Relaxed structures from a DFT study of Ni substituting for Si at the asymmetric 104° grain boundary (2 -3 5)/(-1 0 -1) in MnP-type NiSi

They can include metastable forms and reference structures, such as a clean host or a free molecule. Learned potentials proposed many of the starting structures, and made any amorphous part.

A form of the boundary (Ni168Si160), relaxed in r2SCAN:
328
Lattice="8.2657 0 0.0005 -1.4951 15.2944 0.0009 -1.4868 7.5035 30.7801" pbc="T T T"
Si 2.753 13.97 0.014
Si 3.783 9.488 0.28
Ni 6.918 11.55 0.301
Ni 2.838 11.599 0.334
Si -0.273 15.302 0.511
Ni 0.687 13.205 0.584
Ni 4.863 13.256 0.614
Si 0.911 8.214 0.788
Si 1.908 3.723 0.882
Ni 0.971 5.834 0.926
Ni 5.06 5.771 0.904
Si 0.783 10.836 0.863
Ni 7.123 7.429 1.26
Ni 3.03 7.483 1.28
Si 7.346 2.395 1.412
Si 7.172 5.043 1.421
Si 6.208 9.54 1.35
Ni 1.776 15.269 1.725
Ni 5.956 15.328 1.741
Si 6.92 13.232 1.81
Si 4.319 3.727 1.929
Ni 5.281 1.632 1.961
Ni 1.209 1.71 1.974
Si 4.088 11.909 2.334
Si 3.886 14.556 2.313
Si 5.111 7.437 2.469
Ni 0.005 9.504 2.568
Ni 4.186 9.547 2.567
Ni 2.026 11.148 2.9
Ni 6.207 11.202 2.894
Si 1.085 13.254 2.857
Si 2.213 6.17 2.961
Ni 6.381 3.7 3.106
Ni 2.296 3.783 3.135
Si 2.148 8.802 3.116
Si 3.244 1.666 3.216
Ni 0.159 5.383 3.403
Ni 4.337 5.42 3.427
Si -0.731 7.516 3.562
Si 0.247 3.01 3.702
Si -1.022 15.643 3.702
Si -0.003 11.176 4.119
Ni 3.129 13.201 4.059
Ni -0.959 13.274 4.068
Si 5.717 1.662 4.214
Ni 5.162 14.863 4.258
Ni 1.081 14.937 4.373
Si 6.395 5.402 4.562
Si 5.408 9.885 4.62
Si 5.245 12.491 4.647
Ni 5.524 7.521 4.735
Ni 1.335 7.479 4.755
Si 3.535 4.075 5.121
Si 3.446 6.73 5.187
Ni 3.375 9.084 5.244
Ni -0.737 9.157 5.18
Si 2.382 11.204 5.228
Ni 7.801 1.644 5.378
Ni 3.712 1.71 5.453
Si 3.13 14.851 5.593
Ni 1.487 3.322 5.706
Ni 5.68 3.392 5.651
Si 0.485 5.4 5.68
Si 0.31 13.549 6.012
Si 0.158 16.316 6.062
Ni 4.432 11.13 6.361
Ni 0.316 11.206 6.408
Si 1.383 9.135 6.488
Si 5.619 14.833 6.475
Ni 6.472 12.731 6.606
Ni 2.535 5.362 6.785
Ni 6.683 5.447 6.787
Ni 2.415 12.855 6.827
Si 7.744 3.351 6.928
Si 6.835 7.766 6.887
Si 6.499 10.306 6.979
Ni 4.698 7.059 7.089
Ni 0.74 7.067 7.178
Si 5.056 2.035 7.339
Si 4.618 4.604 7.392
Si 4.053 9.249 7.783
Ni 3.694 15.055 7.755
Ni 5.764 16.571 7.814
Si 4.557 12.813 7.92
Ni 1.497 16.617 8.039
Si 1.958 3.562 8.166
Ni 0.109 13.241 8.21
Si -0.442 15.506 8.29
Si 2.913 6.87 8.405
Si 1.142 11.011 8.538
Si 1.838 14.394 8.731
Ni -1.057 11.314 8.829
Ni 6.012 14.247 8.807
Si 7.203 5.069 8.941
Ni 2.037 8.924 8.906
Ni 6.138 8.857 8.863
Ni 3.333 11.226 8.857
Ni 4.067 3.174 9.134
Si -0.031 7.877 9.076
Ni -0.092 3.102 9.183
Ni 1.095 5.659 9.2
Ni 5.098 5.815 9.25
Si 4.633 17.225 9.538
Ni 3.526 13.623 9.942
Ni 1.301 12.554 10.321
Ni 2.861 15.992 10.294
Si 0.79 16.882 10.323
Ni 0.148 9.723 10.425
Ni 5.501 12.453 10.398
Si -0.749 13.535 10.398
Ni -1.357 16.019 10.358
Ni 4.195 9.547 10.465
Ni 1.808 3.766 10.598
Ni 5.983 3.881 10.618
Ni 7.171 6.645 10.62
Ni 3.008 6.821 10.64
Si 5.153 7.564 10.737
Si 6.275 10.409 10.669
Si 3.85 4.709 10.817
Si 4.962 14.982 10.94
Si 3.398 11.664 11.121
Si 2.127 8.867 11.251
Si -0.313 2.842 11.416
Si 0.985 5.847 11.415
Si 2.287 14.198 11.773
Si 3.797 17.35 11.927
Si 1.05 11.109 12.04
Si -0.172 8.108 12.107
Si 6.863 5.109 12.237
Si -0.389 15.459 12.379
Si 6.422 12.311 12.497
Ni 0.275 13.278 12.59
Ni 4.377 13.318 12.622
Ni 1.734 16.341 12.604
Si 2.642 3.272 12.66
Si 5.145 9.312 12.663
Ni 5.802 16.328 12.709
Si 3.942 6.369 12.768
Ni -0.989 10.173 12.811
Ni 4.74 4.201 12.893
Ni 6.054 7.231 12.945
Ni 3.088 10.203 12.874
Ni 0.598 4.212 12.979
Ni 1.872 7.297 12.953
Ni -1.68 14.147 14.011
Ni -0.279 17.224 14.048
Ni 2.4 14.177 14.064
Ni 5.271 11.086 14.216
Si 4.52 15.069 14.236
Ni 3.799 17.267 14.162
Ni 2.659 5.101 14.29
Ni 3.992 8.124 14.349
Ni 1.09 11.12 14.291
Si 3.217 12.038 14.319
Si 5.914 18.164 14.304
Ni 6.709 5.1 14.42
Ni -0.19 8.141 14.392
Si 0.586 5.993 14.527
Si 1.928 9.007 14.577
Si 0.339 13.28 14.865
Si 1.722 16.325 14.871
Si 4.646 4.155 15.14
Si -0.96 10.242 15.095
Si 6.018 7.236 15.211
Si -0.732 15.564 15.568
Si 0.64 18.645 15.64
Si 6.245 12.558 15.685
Si 3.564 6.475 15.909
Si 4.947 9.52 15.915
Si 3.357 13.793 16.203
Si 4.699 16.807 16.252
Ni 1.293 14.676 16.43
Ni 5.476 14.659 16.388
Ni -1.423 17.7 16.36
Si -0.629 4.636 16.476
Si 0.766 7.731 16.544
Si 2.069 10.762 16.461
Ni 4.196 11.68 16.489
Ni 2.627 17.699 16.489
Ni 1.487 5.533 16.618
Ni 0.015 11.714 16.564
Ni 5.565 5.575 16.731
Ni 2.886 8.623 16.716
Ni 6.965 8.652 16.769
Ni 3.413 15.503 17.827
Ni -0.768 15.569 17.835
Ni 4.687 18.588 17.8
Ni 2.198 12.597 17.906
Ni 0.545 18.599 17.886
Ni 6.274 12.627 17.969
Si 1.344 16.431 18.011
Ni -0.516 6.472 18.07
Si 0.141 13.488 18.117
Si 2.643 19.528 18.12
Ni 3.552 6.459 18.176
Ni 0.909 9.482 18.157
Ni 5.011 9.522 18.19
Si -1.136 10.489 18.283
Si 5.675 7.341 18.4
Si -1.578 17.691 18.543
Si 4.235 11.691 18.739
Si 5.457 14.692 18.673
Si 1.489 5.45 18.853
Si 2.998 8.602 19.006
Si 4.3 16.953 19.364
Si 5.598 19.958 19.363
Si 3.159 13.933 19.528
Si 1.887 11.136 19.659
Si 0.324 7.818 19.839
Si 0.133 15.236 20.043
Si 1.435 18.091 19.962
Si -0.989 12.391 20.11
Ni 2.278 15.979 20.14
Ni -1.886 16.155 20.16
Ni -0.698 18.919 20.162
Ni 3.478 19.034 20.181
Ni 1.091 13.253 20.315
Ni 6.643 6.781 20.422
Si 6.035 9.265 20.381
Ni -0.215 10.347 20.382
Ni 5.137 13.077 20.354
Si 4.495 5.918 20.456
Ni 2.424 6.808 20.486
Ni 3.985 10.246 20.459
Ni 1.76 9.177 20.838
Si 0.653 5.575 21.242
Ni 0.187 16.985 21.53
Ni 4.191 17.141 21.579
Ni 1.219 19.626 21.646
Ni 5.378 19.698 21.596
Si 5.317 14.923 21.704
Si -1.918 17.731 21.839
Ni 1.953 11.573 21.923
Ni -0.853 13.943 21.917
Ni 3.249 13.876 21.874
Si 3.448 8.406 22.049
Ni -0.726 8.553 21.973
Ni 6.342 11.486 21.951
Si 4.143 11.789 22.242
Si 2.372 15.93 22.375
Si 5.727 7.294 22.49
Ni 5.176 9.559 22.569
Si 3.328 19.238 22.614
Ni 3.789 6.183 22.741
Si 0.729 9.987 22.86
Ni -0.478 6.229 22.965
Ni 1.592 7.745 23.025
Si 1.233 13.551 22.997
Si 0.668 18.196 23.388
Si 0.23 20.765 23.44
Ni 4.546 15.733 23.601
Ni 0.588 15.741 23.691
Si -1.214 12.494 23.801
Si -1.549 15.034 23.893
Si -2.458 19.449 23.852
Ni 2.871 9.945 23.953
Ni -1.397 17.353 23.993
Ni 2.75 17.438 23.994
Ni -1.187 10.069 24.174
Si -0.333 7.967 24.304
Si 3.903 13.665 24.292
Ni 4.97 11.594 24.372
Ni 0.853 11.67 24.419
Si 5.127 6.484 24.718
Si 4.975 9.251 24.768
Si 4.801 17.399 25.1
Ni -0.394 19.407 25.128
Ni 3.798 19.477 25.073
Si 2.156 7.949 25.187
Ni 1.574 21.09 25.326
Ni -2.516 21.156 25.401
Ni 1.911 13.716 25.535
Si 2.904 11.596 25.552
Ni 6.022 13.643 25.599
Si 1.839 16.07 25.593
Si 1.75 18.725 25.659
Ni -0.238 15.279 26.045
Ni 3.951 15.321 26.025
Si 0.041 10.309 26.133
Si -0.123 12.915 26.159
Si -1.109 17.398 26.217
Ni 4.205 7.863 26.407
Ni 0.123 7.936 26.522
Si -0.431 21.138 26.566
Ni 6.244 9.526 26.711
Ni 2.157 9.599 26.72
Si 5.289 11.624 26.661
Si 6.307 7.157 27.078
Si 5.038 19.79 27.078
Si 6.017 15.284 27.218
Ni 0.948 17.38 27.352
Ni 5.127 17.417 27.376
Ni 2.989 19.017 27.645
Si 2.041 21.134 27.563
Si 3.138 13.998 27.663
Ni -1.095 19.1 27.674
Si 3.073 16.63 27.819
Si 4.201 9.546 27.922
Ni -0.922 11.598 27.885
Ni 3.259 11.652 27.879
Ni 1.1 13.253 28.212
Ni 5.281 13.296 28.211
Si 0.175 15.363 28.311
Si 1.197 10.891 28.446
Si 1.4 8.243 28.466
Ni 4.076 21.09 28.806
Ni 0.005 21.168 28.818
Si 0.967 19.073 28.851
Ni -0.67 7.472 29.039
Si -1.634 9.568 28.97
Ni 3.509 7.531 29.055
Si -0.922 13.26 29.43
Si -1.887 17.757 29.359
Si -2.06 20.405 29.368
Ni 2.256 15.317 29.499
Ni -1.838 15.371 29.52
Si 4.503 11.964 29.917
Ni 0.225 17.029 29.876
Ni 4.315 16.966 29.854
Si 3.378 19.077 29.897
Si 4.374 14.586 29.992
Ni 0.422 9.544 30.166
Ni 4.598 9.595 30.195
Si 5.559 7.498 30.269
Ni 2.448 11.201 30.446
Ni -1.633 11.25 30.478
Si 1.503 13.312 30.5
Si 2.533 8.83 30.766

A form of the boundary (Ni168Si160), relaxed in r2SCAN:
328
Lattice="8.2657 0 0.0067 -1.4951 15.2944 -0.0138 -1.3562 7.3948 30.8165" pbc="T T T"
Si 2.772 13.96 0.027
Si 3.805 9.486 0.303
Ni 6.943 11.55 0.331
Ni 2.862 11.595 0.366
Si -0.271 15.296 0.498
Ni 0.704 13.204 0.613
Ni 4.884 13.26 0.639
Si 1.885 3.722 0.849
Si 0.904 8.212 0.793
Ni 0.948 5.831 0.906
Ni 5.042 5.772 0.884
Si 0.806 10.837 0.886
Ni 7.119 7.422 1.266
Ni 3.024 7.48 1.27
Si 7.326 2.394 1.384
Si 7.151 5.037 1.399
Si 6.222 9.544 1.377
Ni 1.779 15.267 1.708
Si -1.322 13.24 1.831
Ni 5.968 15.328 1.753
Ni 5.27 1.633 1.932
Ni 1.189 1.716 1.944
Si 4.296 3.726 1.896
Si 3.889 14.561 2.322
Si 4.117 11.92 2.367
Si 5.102 7.432 2.461
Ni 0.018 9.506 2.587
Ni 4.204 9.547 2.594
Si 2.181 6.163 2.934
Ni 2.054 11.158 2.922
Ni 6.236 11.211 2.923
Si 1.119 13.278 2.894
Si 3.211 1.675 3.149
Ni 6.344 3.7 3.086
Ni 2.267 3.798 3.103
Si 2.157 8.796 3.102
Ni 0.112 5.388 3.395
Ni 4.31 5.416 3.4
Si -0.765 7.516 3.577
Si 0.221 3.03 3.663
Si -1.009 15.675 3.721
Si 0.016 11.176 4.133
Ni 3.163 13.211 4.104
Ni -0.933 13.313 4.096
Si 5.656 1.68 4.192
Ni 5.162 14.883 4.262
Ni 1.069 14.948 4.428
Si 6.33 5.369 4.576
Ni 1.307 7.449 4.722
Ni 5.505 7.525 4.739
Si 5.453 9.901 4.663
Si 5.287 12.504 4.675
Si 3.494 4.085 5.108
Si 3.429 6.727 5.143
Ni -0.728 9.132 5.222
Ni 3.42 9.086 5.206
Si 2.441 11.226 5.247
Ni 7.715 1.705 5.317
Ni 3.616 1.735 5.353
Si 3.275 14.892 5.613
Ni 5.582 3.342 5.722
Ni 1.434 3.388 5.705
Si 0.393 5.417 5.69
Si 0.418 13.465 6.006
Si -0.009 16.471 6.112
Si 1.479 9.087 6.335
Ni 0.399 11.232 6.384
Ni 4.464 11.178 6.417
Si 5.718 14.819 6.474
Ni 6.589 12.758 6.617
Ni 2.496 5.425 6.76
Ni 6.57 5.422 6.812
Si 7.649 3.354 6.906
Si 6.736 7.714 6.888
Ni 2.572 12.844 6.905
Si 6.472 10.436 7.019
Ni 4.606 7.077 7.077
Ni 1.588 15.234 7.069
Ni 0.67 7.053 7.179
Si 4.618 1.882 7.337
Si 4.502 4.534 7.453
Ni 6.158 16.506 7.77
Ni -0.071 9.33 7.869
Si 4.121 9.29 7.877
Ni 3.962 15.131 7.941
Si 1.957 3.641 8.142
Si 4.737 12.807 8.057
Ni 0.392 13.353 8.254
Si 2.842 6.903 8.413
Si -0.145 15.575 8.496
Si 1.251 11.102 8.566
Ni 6.237 14.241 8.812
Si 7.209 5.05 8.924
Ni -0.958 11.496 8.896
Ni 6.08 8.668 8.964
Ni 2.153 8.983 9.037
Ni 3.401 11.318 8.959
Ni 3.949 2.983 9.14
Si 2.326 14.082 9.051
Ni -0.086 3.088 9.156
Ni 1.107 5.582 9.22
Ni 5.138 5.846 9.203
Si 0.167 7.706 9.313
Si 4.64 17.136 9.303
Ni 1.446 12.51 10.414
Ni 5.49 12.514 10.391
Si -0.63 13.485 10.43
Ni 3.077 15.858 10.355
Ni -1.173 15.966 10.436
Ni 5.998 3.772 10.549
Ni 4.246 9.563 10.518
Ni 0.213 9.72 10.483
Si 1.005 16.797 10.496
Ni 1.849 3.674 10.583
Ni 3.008 6.728 10.645
Si 6.329 10.421 10.626
Ni 7.164 6.557 10.667
Si 3.901 4.632 10.767
Si 5.139 7.518 10.776
Si 5.075 14.843 10.877
Si 3.501 11.724 11.211
Si 2.2 8.808 11.328
Si -0.272 2.754 11.386
Si 1.002 5.74 11.446
Si 2.487 14.109 11.771
Si 3.963 17.275 11.926
Si -0.145 8.053 12.109
Si 1.132 11.039 12.094
Si 6.881 4.982 12.219
Si 6.524 12.286 12.502
Si -0.264 15.412 12.478
Ni 0.381 13.237 12.63
Si 2.68 3.168 12.655
Si 5.216 9.266 12.676
Ni 4.501 13.301 12.66
Ni 1.875 16.261 12.656
Ni 5.915 16.252 12.736
Si 3.97 6.273 12.765
Ni -0.934 10.134 12.813
Ni 4.774 4.099 12.866
Ni 6.08 7.155 12.937
Ni 3.172 10.16 12.905
Ni 0.63 4.107 12.986
Ni 1.896 7.198 12.964
Ni -1.581 14.09 14.068
Ni 2.508 14.133 14.096
Ni -0.184 17.175 14.129
Ni 5.357 11.042 14.227
Ni 3.893 17.201 14.182
Ni 2.7 5.01 14.286
Ni 4.041 8.042 14.343
Ni 1.174 11.064 14.324
Si 3.305 11.99 14.342
Si 4.628 15.022 14.29
Si 6.006 18.081 14.342
Ni 6.766 5.01 14.406
Ni -0.142 8.061 14.394
Si 0.633 5.904 14.536
Si 1.986 8.932 14.58
Si 0.446 13.221 14.911
Si 1.823 16.273 14.925
Si 4.7 4.077 15.117
Si -0.89 10.176 15.099
Si 6.065 7.157 15.198
Si -0.626 15.507 15.626
Si 6.329 12.488 15.725
Si 0.739 18.587 15.707
Si 3.617 6.391 15.898
Si 4.994 9.443 15.913
Si 3.454 13.732 16.244
Si 4.806 16.76 16.287
Ni 5.582 14.603 16.43
Ni -1.326 17.654 16.418
Si -0.566 4.583 16.482
Si 0.811 7.642 16.534
Si 2.135 10.674 16.482
Ni 4.266 11.599 16.5
Ni 1.399 14.622 16.481
Ni 2.739 17.654 16.537
Ni 1.546 5.463 16.642
Ni 0.082 11.622 16.596
Ni 5.623 5.489 16.695
Ni 2.931 8.531 16.728
Ni 7.021 8.574 16.756
Ni 4.809 18.557 17.838
Ni 2.268 12.504 17.919
Ni -0.641 15.509 17.887
Ni 3.543 15.465 17.859
Ni 6.373 12.53 18.01
Ni 0.665 18.564 17.958
Ni -0.475 6.412 18.088
Si 0.224 13.398 18.148
Si 1.469 16.391 18.059
Ni 3.564 6.403 18.168
Ni 0.939 9.362 18.163
Ni 5.058 9.426 18.193
Si 2.759 19.495 18.169
Si 5.704 7.252 18.346
Si -1.085 10.378 18.322
Si -1.441 17.681 18.605
Si 4.307 11.624 18.73
Si 5.584 14.611 18.715
Si 1.477 5.389 18.898
Si 2.952 8.555 19.053
Si 4.438 16.923 19.378
Si 5.712 19.91 19.438
Si 3.24 13.856 19.495
Si 1.939 10.94 19.612
Si 0.365 7.821 19.946
Si 0.301 15.145 20.047
Si 1.538 18.032 20.057
Si -0.889 12.243 20.198
Ni 2.432 15.935 20.179
Ni -1.724 16.107 20.157
Ni 3.591 18.99 20.241
Si 4.434 5.867 20.327
Ni 5.227 12.944 20.341
Ni 1.193 13.101 20.306
Ni -0.559 18.892 20.274
Ni 6.612 6.698 20.388
Si 6.069 9.179 20.393
Ni -0.051 10.15 20.433
Ni 3.993 10.153 20.41
Ni 2.362 6.806 20.469
Si 0.799 5.528 21.521
Si 5.272 14.958 21.51
Ni 0.301 16.818 21.621
Ni 4.333 17.082 21.603
Ni 5.525 19.576 21.668
Ni 1.49 19.681 21.683
Si 3.113 8.582 21.773
Ni 3.286 13.681 21.787
Ni 6.398 11.168 21.928
Ni 2.038 11.346 21.865
Ni -0.64 13.996 21.859
Si -1.77 17.613 21.9
Ni -0.798 8.423 22.012
Si 5.585 7.089 22.328
Si 4.188 11.561 22.257
Si 2.598 15.761 22.411
Ni 5.047 9.311 22.57
Si 3.482 19.022 22.681
Si 0.702 9.857 22.766
Ni 1.478 7.533 22.883
Si 1.318 13.373 22.947
Ni 5.511 13.334 22.955
Ni -0.719 6.157 23.053
Si 0.937 18.129 23.37
Si 0.821 20.782 23.487
Ni 4.77 15.611 23.645
Ni 0.833 15.586 23.747
Ni 3.851 7.43 23.754
Si -1.032 12.228 23.805
Ni 2.868 9.819 23.918
Si -1.297 14.95 23.936
Si -2.21 19.31 23.918
Ni -1.13 17.242 24.012
Ni 2.943 17.239 24.063
Ni -1.149 9.906 24.207
Si -0.278 7.845 24.35
Ni 5.04 11.432 24.44
Ni 0.976 11.486 24.407
Si 3.961 13.577 24.488
Si 5.448 6.193 24.712
Si 5.022 9.199 24.817
Si 5.046 17.246 25.133
Ni -0.143 19.321 25.101
Ni 4.005 19.276 25.119
Si 2.164 7.772 25.21
Ni 1.823 20.929 25.47
Ni -2.276 20.959 25.507
Si 2.998 11.438 25.577
Ni 6.168 13.531 25.602
Ni 2.019 13.578 25.617
Si 2.01 15.937 25.68
Si 1.945 18.579 25.716
Si 0.152 10.16 26.148
Ni -0.065 15.138 26.085
Ni 4.133 15.215 26.102
Si -0.013 12.763 26.161
Si -0.89 17.295 26.248
Ni 4.371 7.715 26.396
Ni 0.277 7.781 26.562
Si -0.216 20.983 26.631
Ni 6.372 9.35 26.727
Ni 2.276 9.453 26.72
Si 5.424 11.488 26.69
Si 6.449 6.989 27.103
Si 6.205 15.148 27.247
Si 5.218 19.634 27.161
Ni 1.129 17.247 27.423
Ni 5.328 17.276 27.429
Si 3.283 13.868 27.721
Ni 3.173 18.866 27.721
Ni -0.904 18.964 27.738
Si 2.228 20.989 27.675
Si 4.32 9.385 27.929
Ni -0.796 11.453 27.9
Ni 3.385 11.506 27.901
Si 3.259 16.501 27.889
Ni 1.235 13.117 28.23
Ni 5.421 13.158 28.237
Si 0.337 15.232 28.362
Si 1.551 8.103 28.501
Si 1.323 10.744 28.456
Si 1.144 18.938 28.928
Ni 4.251 20.948 28.88
Ni 0.169 21.031 28.892
Si -1.504 9.424 28.986
Ni -0.528 7.336 29.071
Ni 3.661 7.396 29.116
Si -0.783 13.12 29.446
Si -1.711 17.627 29.425
Si -1.887 20.269 29.44
Ni -1.68 15.241 29.557
Ni 2.415 15.184 29.554
Si 4.633 11.827 29.937
Ni 4.491 16.833 29.918
Ni 0.397 16.892 29.94
Si 4.535 14.452 30.031
Si 3.554 18.942 29.974
Ni 0.555 9.404 30.184
Ni 4.736 9.46 30.211
Si 5.71 7.368 30.325
Ni -1.503 11.114 30.492
Ni 2.577 11.069 30.458
Si 1.635 13.178 30.52
Si 2.668 8.703 30.797
